Relaxed structures: P63/mmc ScTe(10-13) on Pnma ZrGe(001)

2 cells of ScTe(10-13) on 5 of ZrGe(001), with [1-210] along [1-10]; the film is strained by +0.1% and −3.8% in the plane and +1.3% along its normal. The learned potential PET-MAD placed the film on the substrate, for up to three pairs of terminations. DFT then relaxed up to 6 Å on each side of the interface, with the rest of the substrate held and the rest of the film rigid, and the same atoms of each slab alone.

The interface (50 Ge, 40 Sc, 40 Te and 50 Zr atoms), relaxed in r2SCAN+rVV10:
180
Lattice="3.9027 7.0806 0 -15.6107 7.0806 0 0 0 40.32" pbc="T T F"
Zr -2.925 2.118 6.645
Zr 0.978 2.118 6.645
Ge -12.68 7.364 6.571
Ge -8.777 7.364 6.571
Ge -4.874 7.364 6.571
Ge -0.972 7.364 6.571
Ge 2.931 7.364 6.571
Zr -10.73 9.199 6.645
Zr -6.827 9.199 6.645
Zr -2.925 9.199 6.645
Ge -4.873 3.96 7.172
Ge -0.97 3.96 7.172
Ge -12.678 11.041 7.172
Ge -8.776 11.041 7.172
Ge -4.873 11.041 7.172
Zr -10.729 5.829 7.747
Zr -6.827 5.829 7.747
Zr -2.924 5.829 7.747
Zr 0.979 5.829 7.747
Zr -10.729 12.909 7.747
Zr -0.973 1.296 9.186
Ge -6.83 3.258 9.231
Ge -2.927 3.258 9.231
Ge 0.976 3.258 9.231
Zr -12.682 8.376 9.186
Zr -8.779 8.376 9.186
Zr -4.876 8.376 9.186
Zr -0.973 8.376 9.186
Ge -10.732 10.338 9.231
Ge -6.83 10.338 9.231
Ge -14.631 6.761 10.334
Ge -10.729 6.761 10.334
Ge -6.826 6.761 10.334
Ge -2.923 6.761 10.334
Ge 0.98 6.761 10.334
Zr -8.778 4.811 10.434
Zr -4.876 4.811 10.434
Zr -0.973 4.811 10.434
Zr -12.681 11.891 10.434
Zr -8.778 11.891 10.434
Zr -2.927 2.291 11.85
Zr 0.976 2.291 11.85
Zr -10.732 9.371 11.85
Zr -6.83 9.371 11.85
Zr -2.927 9.371 11.85
Ge -12.684 7.423 11.965
Ge -8.781 7.423 11.965
Ge -4.878 7.422 11.965
Ge -0.976 7.422 11.965
Ge 2.927 7.422 11.965
Ge -4.878 3.882 13.022
Ge -0.976 3.882 13.022
Ge -12.684 10.963 13.022
Ge -8.781 10.963 13.022
Ge -4.878 10.963 13.022
Zr -10.732 5.831 13.137
Zr -6.83 5.831 13.137
Zr -2.927 5.831 13.137
Zr 0.976 5.831 13.137
Zr -10.732 12.911 13.137
Zr -0.996 1.25 14.517
Ge -2.926 3.226 14.637
Ge 0.967 3.216 14.613
Zr -12.677 8.324 14.568
Zr -8.795 8.332 14.581
Zr -4.892 8.343 14.556
Zr -0.986 8.362 14.571
Ge -6.851 3.221 14.698
Ge -10.733 10.288 14.693
Ge -6.84 10.289 14.721
Ge -14.652 6.735 15.706
Ge -6.839 6.746 15.741
Zr -4.875 4.826 15.818
Zr -0.992 4.855 15.782
Ge -10.74 6.737 15.768
Ge -2.892 6.799 15.752
Ge 0.934 6.792 15.755
Zr -12.717 11.885 15.815
Zr -8.796 4.788 15.947
Zr -8.783 11.859 15.917
Zr 0.91 2.298 17.103
Zr -2.954 2.33 17.189
Zr -10.682 9.374 17.303
Zr -6.786 9.356 17.328
Zr -2.928 9.401 17.297
Ge -4.832 7.415 17.389
Ge 2.879 7.45 17.362
Ge -12.747 7.484 17.419
Ge -8.777 7.402 17.47
Ge -0.916 7.581 17.979
Ge -0.97 3.808 18.294
Zr -2.882 5.725 18.405
Ge -12.688 10.805 18.386
Zr -10.811 12.867 18.427
Ge -4.876 3.848 18.472
Zr 1.07 5.683 18.473
Zr -6.786 5.81 18.479
Zr -10.844 5.919 18.596
Ge -8.71 10.797 18.558
Ge -4.92 10.878 18.696
Sc -13.663 8.523 19.924
Sc -4.951 8.112 19.994
Sc -8.245 8.227 20.127
Sc -6.792 3.533 20.508
Sc -1.775 3.185 20.765
Te 2.961 7.28 20.768
Te -10.956 8.478 20.751
Sc -6.78 10.878 20.883
Sc -11.801 11.262 20.908
Te -9.167 12.752 20.869
Sc 0.039 6.75 21.142
Te 0.92 3.969 21.165
Te -2.778 6.049 21.262
Te -4.439 2.398 21.438
Te -6.592 6.125 21.751
Te -4.613 9.576 22.477
Sc -4.33 4.642 23.253
Sc -2.233 8.112 23.275
Te -8.276 9.531 23.348
Te -10.224 5.952 23.545
Te -13.805 8.07 23.717
Sc -11.034 8.74 23.694
Sc -9.074 12.352 23.741
Sc 2.989 7.296 23.788
Te -11.793 11.566 23.782
Te -1.775 3.092 23.969
Sc 1.085 3.784 23.984
Te 0.21 6.621 24.06
Sc -7.771 4.643 24.248
Sc -6.048 7.836 24.206
Te -5.61 3.067 25.231
Te -3.671 6.607 25.21
Sc -3.291 1.646 26.054
Sc -1.339 5.186 26.054
Te -7.479 6.588 26.386
Te -5.528 10.128 26.386
Sc -10.267 5.906 26.55
Te -11.018 8.684 26.603
Sc -8.315 9.446 26.55
Te -9.067 12.225 26.603
Sc -13.724 7.922 26.655
Sc -11.773 11.462 26.655
Te 1.052 3.7 26.821
Te 3.003 7.24 26.821
Sc -5.088 5.102 27.153
Sc -3.136 8.642 27.153
Te -2.778 3.7 28.028
Te -0.827 7.241 28.028
Sc -0.458 2.229 28.786
Sc 1.493 5.769 28.786
Te -6.535 3.625 29.2
Te -4.584 7.165 29.2
Te -10.018 5.665 29.34
Te -8.067 9.205 29.34
Sc -10.806 8.451 29.608
Sc -8.854 11.991 29.608
Te -13.637 7.776 29.7
Te -11.686 11.316 29.7
Sc -7.309 6.419 29.823
Sc -5.358 9.959 29.823
Sc -4.139 2.164 30.141
Sc -2.187 5.704 30.141
Te 0.178 4.192 30.723
Te 2.129 7.733 30.723
Sc -13.166 9.864 31.92
Sc -11.215 13.404 31.92
Sc -6.586 3.635 32.001
Sc -4.635 7.175 32.001
Sc -9.982 5.603 32.114
Sc -8.031 9.143 32.114
Te -3.732 4.286 32.26
Te -1.78 7.826 32.26
Sc -1.333 2.722 32.489
Sc 0.618 6.262 32.489
Te -10.757 8.366 32.561
Te -8.806 11.906 32.561
Te -7.27 6.364 32.801
Te -5.319 9.905 32.801
Te -14.831 8.484 33.801
Te -12.88 12.025 33.801

The strained slab of P63/mmc ScTe(10-13) alone (40 Sc and 40 Te atoms), relaxed in r2SCAN+rVV10:
80
Lattice="3.9027 7.0806 0 -15.6107 7.0806 0 0 0 26.88" pbc="T T F"
Te 1.015 3.769 6.771
Te 2.949 7.326 6.783
Sc -7.156 3.462 6.894
Sc -4.898 7.838 6.916
Te -11.078 8.848 6.954
Te -9.103 12.365 6.976
Te -4.515 2.318 7.286
Te -2.597 5.924 7.258
Sc -13.842 8.078 7.397
Sc -11.885 11.638 7.399
Sc -1.648 3.005 7.549
Sc 0.286 6.501 7.548
Sc -6.747 10.804 7.778
Sc -8.757 7.479 7.95
Te -6.477 5.876 8.295
Te -4.597 9.539 9.074
Sc -2.224 8.016 9.342
Sc -4.222 4.532 9.361
Sc 0.938 3.778 9.78
Sc 2.9 7.326 9.79
Te -10.282 5.946 9.865
Sc -11.168 8.82 9.92
Te -8.344 9.505 9.922
Sc -9.208 12.353 9.933
Te -13.9 8.07 10.181
Te -11.955 11.611 10.182
Te -1.807 3.049 10.341
Te 0.159 6.576 10.349
Sc -7.77 4.653 10.625
Sc -6.078 7.734 10.558
Te -5.571 2.984 11.455
Te -3.627 6.525 11.45
Sc -3.279 1.582 12.39
Sc -1.327 5.122 12.39
Te -7.467 6.524 12.723
Te -5.516 10.064 12.723
Sc -10.255 5.842 12.886
Te -11.006 8.62 12.94
Sc -8.303 9.382 12.886
Te -9.055 12.161 12.94
Sc -13.712 7.858 12.991
Sc -11.761 11.398 12.991
Te 1.064 3.635 13.158
Te 3.015 7.176 13.158
Sc -5.076 5.038 13.489
Sc -3.124 8.578 13.489
Te -2.766 3.636 14.365
Te -0.815 7.176 14.365
Sc -0.446 2.165 15.123
Sc 1.505 5.705 15.123
Te -6.523 3.56 15.537
Te -4.572 7.101 15.537
Te -10.006 5.601 15.676
Te -8.055 9.141 15.676
Sc -10.794 8.387 15.945
Sc -8.842 11.927 15.945
Te -13.625 7.712 16.036
Te -11.674 11.252 16.036
Sc -7.297 6.355 16.159
Sc -5.346 9.895 16.159
Sc -4.127 2.099 16.477
Sc -2.175 5.64 16.477
Te 0.19 4.128 17.06
Te 2.141 7.668 17.06
Sc -6.574 3.571 18.337
Sc -4.623 7.111 18.337
Sc -13.155 9.8 18.256
Sc -11.203 13.34 18.256
Sc -9.97 5.538 18.45
Sc -8.019 9.079 18.45
Te -3.72 4.222 18.596
Te -1.768 7.762 18.596
Sc -1.321 2.658 18.826
Sc 0.63 6.198 18.826
Te -10.745 8.302 18.897
Te -8.794 11.842 18.897
Te -7.258 6.3 19.137
Te -5.307 9.84 19.137
Te -14.819 8.42 20.138
Te -12.868 11.96 20.138

The interface (50 Ge, 40 Sc, 40 Te and 50 Zr atoms), relaxed in r2SCAN+rVV10:
180
Lattice="3.9027 7.0806 0 -15.6107 7.0806 0 0 0 40.32" pbc="T T F"
Zr -2.925 2.118 6.739
Zr 0.978 2.118 6.739
Ge -12.68 7.364 6.665
Ge -8.777 7.364 6.665
Ge -4.874 7.364 6.665
Ge -0.972 7.364 6.665
Ge 2.931 7.364 6.665
Zr -10.73 9.199 6.739
Zr -6.827 9.199 6.739
Zr -2.925 9.199 6.739
Ge -4.873 3.96 7.265
Ge -0.97 3.96 7.265
Ge -12.678 11.041 7.265
Ge -8.776 11.041 7.265
Ge -4.873 11.041 7.265
Zr -10.729 5.829 7.84
Zr -6.827 5.829 7.84
Zr -2.924 5.829 7.84
Zr 0.979 5.829 7.84
Zr -10.729 12.909 7.84
Zr -0.973 1.296 9.279
Ge -6.83 3.258 9.324
Ge -2.927 3.258 9.324
Ge 0.976 3.258 9.324
Zr -12.682 8.376 9.279
Zr -8.779 8.376 9.279
Zr -4.876 8.376 9.279
Zr -0.973 8.376 9.279
Ge -10.732 10.338 9.324
Ge -6.83 10.338 9.324
Ge -14.631 6.761 10.427
Ge -10.729 6.761 10.427
Ge -6.826 6.761 10.427
Ge -2.923 6.761 10.427
Ge 0.98 6.761 10.427
Zr -8.778 4.811 10.527
Zr -4.876 4.811 10.527
Zr -0.973 4.811 10.527
Zr -12.681 11.891 10.527
Zr -8.778 11.891 10.527
Zr -2.927 2.291 11.943
Zr 0.976 2.291 11.943
Zr -10.732 9.371 11.943
Zr -6.83 9.371 11.943
Zr -2.927 9.371 11.943
Ge -12.684 7.423 12.058
Ge -8.781 7.423 12.058
Ge -4.878 7.422 12.058
Ge -0.976 7.422 12.058
Ge 2.927 7.422 12.058
Ge -4.878 3.882 13.115
Ge -0.976 3.882 13.115
Ge -12.684 10.963 13.115
Ge -8.781 10.963 13.115
Ge -4.878 10.963 13.115
Zr -10.732 5.831 13.23
Zr -6.83 5.831 13.23
Zr -2.927 5.831 13.23
Zr 0.976 5.831 13.23
Zr -10.732 12.911 13.23
Zr -12.673 8.341 14.642
Zr -4.923 8.348 14.629
Zr -0.977 8.374 14.617
Zr -0.951 1.284 14.666
Zr -8.826 8.327 14.662
Ge -6.88 3.219 14.766
Ge -2.91 3.202 14.817
Ge 1.007 3.227 14.777
Ge -10.731 10.3 14.776
Ge -6.867 10.267 14.844
Ge -2.901 6.776 15.733
Zr -4.911 4.872 15.776
Ge -6.915 6.763 15.843
Ge 0.969 6.797 15.797
Zr -0.938 4.795 15.944
Ge -14.544 6.823 15.934
Ge -10.804 6.784 15.938
Zr -12.641 11.947 15.912
Zr -8.791 11.889 15.935
Zr -8.852 4.784 16.021
Zr -3.027 9.378 17.321
Zr 1.134 2.316 17.379
Ge -4.928 7.359 17.354
Zr -10.825 9.363 17.366
Ge -0.901 0.454 17.539
Zr -2.94 2.274 17.468
Ge -1.052 7.449 17.484
Zr -6.89 9.355 17.499
Ge -8.899 7.416 17.674
Ge -4.93 3.928 18.233
Zr -2.898 5.639 18.331
Zr 1.03 5.845 18.447
Ge -8.94 10.936 18.526
Zr -6.893 5.785 18.591
Ge -12.623 11.08 18.57
Ge -0.832 3.796 18.68
Zr -10.877 5.748 18.669
Zr -10.655 13.054 18.669
Ge -4.902 10.851 18.802
Ge -12.616 8.021 19.1
Sc -4.688 7.953 19.853
Sc -0.604 1.507 20.198
Te 0.465 8.134 20.337
Sc -5.965 3.029 20.36
Sc -10.844 10.408 20.637
Te -2.702 6.169 21.042
Sc -0.254 4.761 21.238
Sc -9.079 5.082 21.478
Te -6.263 5.832 21.59
Sc -12.581 7.208 21.7
Sc -7.087 8.723 21.836
Te -11.428 13.365 21.814
Te -9.809 7.9 21.882
Te -7.991 11.451 21.884
Te -13.504 10.031 22.025
Te -4.259 9.505 22.114
Sc -3.948 4.272 22.729
Sc -1.631 8.108 22.736
Te -1.533 2.827 23.091
Te 0.492 6.422 23.496
Sc 0.712 1.443 24.137
Sc -12.861 11.998 24.142
Te -3.391 6.458 24.638
Te -8.912 5.011 24.686
Sc -6.226 5.857 24.712
Te -5.404 3.003 24.761
Te -7.013 8.58 24.758
Te -12.499 7.087 24.944
Sc -9.698 7.766 24.858
Sc -4.295 9.268 24.888
Sc -7.717 11.36 24.863
Te -10.504 10.599 25.011
Sc -2.94 1.527 25.332
Sc -1.077 4.846 25.333
Te 1.268 3.492 26.206
Te 3.219 7.033 26.206
Sc -12.033 9.171 27.082
Sc -10.081 12.712 27.082
Te -2.562 3.493 27.415
Te -0.61 7.033 27.415
Sc -5.349 2.811 27.578
Te -6.101 5.589 27.632
Sc -3.398 6.351 27.578
Te -4.149 9.13 27.632
Sc -8.806 4.827 27.683
Sc -6.855 8.367 27.683
Te -9.641 7.685 27.85
Te -7.69 11.225 27.85
Sc -0.17 2.007 28.181
Sc 1.781 5.547 28.181
Te -13.43 7.656 29.127
Te -11.478 11.196 29.127
Sc -11.091 6.188 30.051
Sc -9.14 9.729 30.051
Te 0.319 4.068 30.211
Te 2.271 7.608 30.211
Te -5.118 2.559 30.367
Te -3.167 6.099 30.367
Te -8.685 4.635 30.574
Sc -5.872 5.317 30.613
Te -6.733 8.176 30.574
Sc -3.921 8.858 30.613
Sc -2.429 3.334 30.741
Sc -0.478 6.875 30.741
Sc -12.881 9.696 31.212
Sc -10.929 13.236 31.212
Te -10.572 8.232 32.114
Te -8.621 11.772 32.114
Sc -8.247 6.706 32.415
Sc -6.296 10.246 32.415
Sc 0.232 4.089 33.008
Sc 2.184 7.629 33.008
Sc -5.197 2.552 33.133
Sc -3.246 6.092 33.133
Te -14.523 8.339 33.216
Te -12.572 11.88 33.216
Te -6.003 5.322 33.584
Te -4.052 8.862 33.584
Te -2.465 3.313 33.723
Te -0.514 6.853 33.723

The strained slab of P63/mmc ScTe(10-13) alone (40 Sc and 40 Te atoms), relaxed in r2SCAN+rVV10:
80
Lattice="3.9027 7.0806 0 -15.6107 7.0806 0 0 0 26.88" pbc="T T F"
Sc -6.084 3.904 6.475
Sc -4.447 6.645 6.492
Te -1.915 5.613 6.773
Te -4.016 2.135 6.905
Te -4.242 9.317 7.936
Te -7.827 11.423 7.91
Te -9.677 7.8 7.984
Sc -1.847 0.976 8.278
Sc -0.059 4.199 8.289
Te -6.288 5.887 8.456
Te -11.277 13.433 8.54
Sc -9.065 5.01 8.639
Sc -7.057 8.758 8.647
Te -13.222 9.885 8.558
Sc -3.737 4.444 8.819
Sc -12.326 7.045 8.784
Sc -10.385 10.513 8.798
Sc -1.887 7.787 8.851
Te 0.436 6.449 9.895
Te -1.645 2.977 10.156
Sc 0.748 1.423 10.63
Sc -12.868 12.049 10.694
Sc -7.79 11.336 10.938
Te -5.352 2.879 11.018
Sc -9.738 7.842 11.002
Sc -4.29 9.348 11.014
Te -3.419 6.475 11.054
Sc -6.24 5.711 11.303
Te -9.006 5.038 11.425
Te -7.008 8.554 11.424
Te -12.461 7.06 11.584
Te -10.498 10.606 11.602
Sc -0.976 5.027 11.937
Sc 0.908 8.411 11.957
Te 1.313 3.468 12.751
Te 3.264 7.009 12.751
Sc -11.987 9.147 13.626
Sc -10.036 12.688 13.626
Te -2.516 3.469 13.959
Te -0.565 7.009 13.959
Sc -5.304 2.787 14.123
Sc -3.353 6.327 14.123
Sc -8.761 4.803 14.227
Te -6.056 5.565 14.176
Sc -6.81 8.343 14.227
Te -4.104 9.106 14.176
Te -9.596 7.661 14.394
Te -7.645 11.201 14.394
Sc -0.125 1.983 14.725
Sc 1.826 5.523 14.725
Te -13.384 7.632 15.672
Te -11.433 11.172 15.672
Sc -11.046 6.164 16.595
Sc -9.094 9.705 16.595
Te 0.364 4.044 16.755
Te 2.316 7.584 16.755
Te -5.073 2.535 16.911
Te -3.122 6.075 16.911
Te -8.639 4.611 17.118
Te -6.688 8.152 17.118
Sc -5.827 5.293 17.157
Sc -3.875 8.834 17.157
Sc -2.384 3.31 17.285
Sc -0.433 6.851 17.285
Sc -12.835 9.672 17.756
Sc -10.884 13.213 17.756
Te -10.527 8.208 18.658
Te -8.576 11.748 18.658
Sc -8.202 6.682 18.959
Sc -6.251 10.223 18.959
Sc 0.278 4.065 19.552
Sc 2.229 7.605 19.552
Sc -5.152 2.528 19.677
Sc -3.201 6.068 19.677
Te -14.478 8.315 19.76
Te -12.526 11.856 19.76
Te -5.958 5.298 20.128
Te -4.007 8.838 20.128
Te -2.42 3.289 20.267
Te -0.469 6.829 20.267

The interface (50 Ge, 40 Sc, 40 Te and 50 Zr atoms), relaxed in r2SCAN+rVV10:
180
Lattice="3.9027 7.0806 0 -15.6107 7.0806 0 0 0 40.32" pbc="T T F"
Ge -12.68 7.364 6.504
Ge -8.777 7.364 6.504
Ge -4.874 7.364 6.504
Ge -0.972 7.364 6.504
Ge 2.931 7.364 6.504
Zr -2.925 2.118 6.578
Zr 0.978 2.118 6.578
Zr -10.73 9.199 6.578
Zr -6.827 9.199 6.578
Zr -2.925 9.199 6.578
Ge -4.873 3.96 7.105
Ge -0.97 3.96 7.105
Ge -12.678 11.041 7.105
Ge -8.776 11.041 7.105
Ge -4.873 11.041 7.105
Zr -10.729 5.829 7.679
Zr -6.827 5.829 7.679
Zr -2.924 5.829 7.679
Zr 0.979 5.829 7.679
Zr -10.729 12.909 7.679
Zr -0.973 1.296 9.119
Zr -12.682 8.376 9.119
Zr -8.779 8.376 9.119
Zr -4.876 8.376 9.119
Zr -0.973 8.376 9.119
Ge -6.83 3.258 9.164
Ge -2.927 3.258 9.164
Ge 0.976 3.258 9.164
Ge -10.732 10.338 9.164
Ge -6.83 10.338 9.164
Ge -14.631 6.761 10.267
Ge -10.729 6.761 10.267
Ge -6.826 6.761 10.267
Ge -2.923 6.761 10.267
Ge 0.98 6.761 10.267
Zr -8.778 4.811 10.367
Zr -4.876 4.811 10.367
Zr -0.973 4.811 10.367
Zr -12.681 11.891 10.367
Zr -8.778 11.891 10.367
Zr -2.927 2.291 11.783
Zr 0.976 2.291 11.783
Zr -10.732 9.371 11.783
Zr -6.83 9.371 11.783
Zr -2.927 9.371 11.783
Ge -12.684 7.423 11.898
Ge -8.781 7.423 11.898
Ge -4.878 7.422 11.898
Ge -0.976 7.422 11.898
Ge 2.927 7.422 11.898
Ge -4.878 3.882 12.955
Ge -0.976 3.882 12.955
Ge -12.684 10.963 12.955
Ge -8.781 10.963 12.955
Ge -4.878 10.963 12.955
Zr -10.732 5.831 13.07
Zr -6.83 5.831 13.07
Zr -2.927 5.831 13.07
Zr 0.976 5.831 13.07
Zr -10.732 12.911 13.07
Zr -0.986 1.278 14.525
Zr -12.704 8.328 14.475
Zr -8.766 8.335 14.487
Zr -4.867 8.35 14.537
Zr -0.981 8.343 14.515
Ge -10.739 10.308 14.533
Ge -6.817 3.231 14.608
Ge -2.94 3.223 14.61
Ge 0.978 3.229 14.576
Ge -6.824 10.299 14.618
Ge -10.719 6.752 15.62
Zr -0.981 4.828 15.739
Ge -14.654 6.774 15.687
Ge -6.824 6.772 15.677
Ge -2.919 6.774 15.719
Ge 0.977 6.788 15.681
Zr -12.698 11.934 15.749
Zr -8.807 11.919 15.733
Zr -8.77 4.772 15.838
Zr -4.864 4.844 15.804
Zr -10.751 9.376 17.002
Zr 0.94 2.285 17.11
Zr -2.97 2.349 17.222
Zr -6.804 9.365 17.207
Zr -2.852 9.401 17.191
Ge -12.669 7.437 17.401
Ge -8.821 7.464 17.431
Ge -0.982 7.439 17.474
Ge -4.83 7.48 17.562
Ge -0.993 0.453 17.748
Zr -10.739 5.608 18.237
Zr 0.977 5.677 18.288
Zr -6.857 5.77 18.335
Ge -12.692 10.813 18.274
Ge -8.848 10.861 18.316
Ge -0.956 3.81 18.382
Zr -10.701 12.816 18.437
Ge -4.909 3.875 18.504
Zr -2.934 5.728 18.491
Ge -4.801 10.72 18.608
Sc -10.606 8.847 19.922
Sc -5.057 8.287 20.186
Sc 1.338 3.419 20.649
Sc 3.193 7.179 20.708
Te -13.406 7.638 20.799
Te -7.816 9 20.789
Te -9.855 6.002 20.887
Sc -8.59 11.81 20.937
Sc -7.415 4.209 21.017
Te 0.511 6.275 21.083
Te -11.474 11.417 21.103
Te -1.451 2.779 21.193
Te -3.321 6.311 21.934
Te -5.188 2.709 22.136
Sc -0.996 4.867 23.09
Sc 0.999 8.364 23.11
Te -5.024 9.832 23.271
Te -6.988 6.261 23.443
Te -10.565 8.36 23.633
Sc -7.793 9.075 23.633
Sc -9.753 5.566 23.683
Sc -13.285 7.592 23.758
Te -8.564 11.88 23.756
Te 1.471 3.364 23.861
Te 3.428 6.903 23.887
Sc -11.272 11.137 23.899
Sc -4.652 4.773 24.123
Sc -2.731 8.279 24.116
Te -2.37 3.341 25.085
Te -0.428 6.876 25.085
Sc -0.045 1.922 25.957
Sc 1.907 5.463 25.957
Te -6.184 3.324 26.29
Te -4.233 6.864 26.29
Te -9.724 5.421 26.507
Sc -7.021 6.183 26.453
Te -7.772 8.961 26.507
Sc -5.069 9.723 26.453
Sc -10.478 8.198 26.558
Sc -8.527 11.739 26.558
Te -13.264 7.516 26.725
Te -11.313 11.056 26.725
Sc -3.793 1.838 27.056
Sc -1.842 5.378 27.056
Te 0.468 3.977 27.932
Te 2.419 7.517 27.932
Sc -12.815 9.584 28.701
Sc -10.864 13.124 28.701
Te -3.318 3.914 29.093
Te -1.366 7.454 29.093
Te -6.78 5.95 29.24
Te -4.829 9.49 29.24
Sc -9.528 5.203 29.44
Sc -7.577 8.744 29.44
Te -10.4 8.058 29.665
Te -8.449 11.598 29.665
Sc -6.031 3.16 29.827
Sc -4.08 6.7 29.827
Sc -0.917 2.449 30.014
Sc 1.034 5.989 30.014
Te -14.152 8.022 30.633
Te -12.2 11.562 30.633
Sc -3.39 3.932 31.899
Sc -11.934 6.604 31.92
Sc -1.438 7.472 31.899
Sc -9.983 10.145 31.92
Sc -6.612 5.793 32.012
Sc -4.66 9.333 32.012
Te -0.549 4.599 32.123
Te 1.402 8.139 32.123
Te -9.379 5.043 32.448
Te -7.428 8.583 32.448
Sc -13.808 10.148 32.355
Sc -11.857 13.688 32.355
Te -5.946 3.075 32.838
Te -3.995 6.615 32.838
Sc -9.566 7.46 33.905
Te -11.866 8.898 33.895
Sc -7.615 11.001 33.905
Te -9.915 12.438 33.895

The strained slab of P63/mmc ScTe(10-13) alone (40 Sc and 40 Te atoms), relaxed in r2SCAN+rVV10:
80
Lattice="3.9027 7.0806 0 -15.6107 7.0806 0 0 0 26.88" pbc="T T F"
Te -13.217 7.597 6.717
Te -11.265 11.135 6.716
Te -9.664 5.572 6.836
Te -7.712 9.117 6.836
Te -1.153 2.568 7.245
Te 0.799 6.109 7.244
Sc -10.488 8.363 7.27
Sc -8.54 11.907 7.272
Sc 1.64 3.288 7.436
Sc 3.592 6.827 7.436
Sc -7.416 4.191 7.976
Sc -5.468 7.733 7.974
Te -5.103 2.701 8.32
Te -3.152 6.243 8.32
Sc -0.882 4.777 9.241
Sc 1.068 8.314 9.242
Sc -13.268 7.589 9.738
Sc -11.317 11.128 9.738
Sc -9.813 5.587 9.804
Te -6.999 6.277 9.826
Sc -7.862 9.13 9.804
Te -5.049 9.817 9.827
Te -10.572 8.357 10.041
Te -8.621 11.899 10.043
Te 1.531 3.324 10.225
Te 3.483 6.863 10.224
Sc -4.594 4.751 10.435
Sc -2.639 8.289 10.437
Te -2.296 3.284 11.299
Te -0.344 6.824 11.3
Sc 0.002 1.893 12.242
Sc 1.953 5.433 12.242
Te -6.138 3.294 12.574
Te -4.186 6.835 12.574
Sc -6.974 6.153 12.738
Sc -5.023 9.693 12.738
Te -9.677 5.391 12.791
Sc -10.431 8.169 12.843
Te -7.726 8.931 12.791
Sc -8.48 11.709 12.843
Te -13.218 7.487 13.009
Te -11.266 11.027 13.009
Sc -3.746 1.808 13.341
Sc -1.795 5.348 13.341
Te 0.515 3.947 14.216
Te 2.466 7.487 14.216
Sc -12.769 9.555 14.985
Sc -10.817 13.095 14.985
Te -3.271 3.884 15.377
Te -1.32 7.425 15.377
Te -6.734 5.92 15.524
Te -4.782 9.46 15.524
Sc -9.482 5.174 15.725
Sc -7.53 8.714 15.725
Te -10.354 8.028 15.949
Te -8.402 11.569 15.949
Sc -5.984 3.13 16.111
Sc -4.033 6.671 16.111
Sc -0.871 2.419 16.299
Sc 1.081 5.96 16.299
Te -14.105 7.992 16.917
Te -12.154 11.532 16.917
Sc -3.343 3.902 18.183
Sc -11.887 6.575 18.204
Sc -1.392 7.442 18.183
Sc -9.936 10.115 18.204
Sc -6.565 5.763 18.296
Sc -4.614 9.303 18.296
Te -0.502 4.569 18.407
Te 1.449 8.11 18.407
Sc -13.761 10.118 18.639
Sc -11.81 13.658 18.639
Te -9.332 5.013 18.733
Te -7.381 8.553 18.733
Te -5.9 3.045 19.122
Te -3.948 6.585 19.122
Sc -9.519 7.431 20.189
Te -11.819 8.868 20.179
Sc -7.568 10.971 20.189
Te -9.868 12.408 20.179
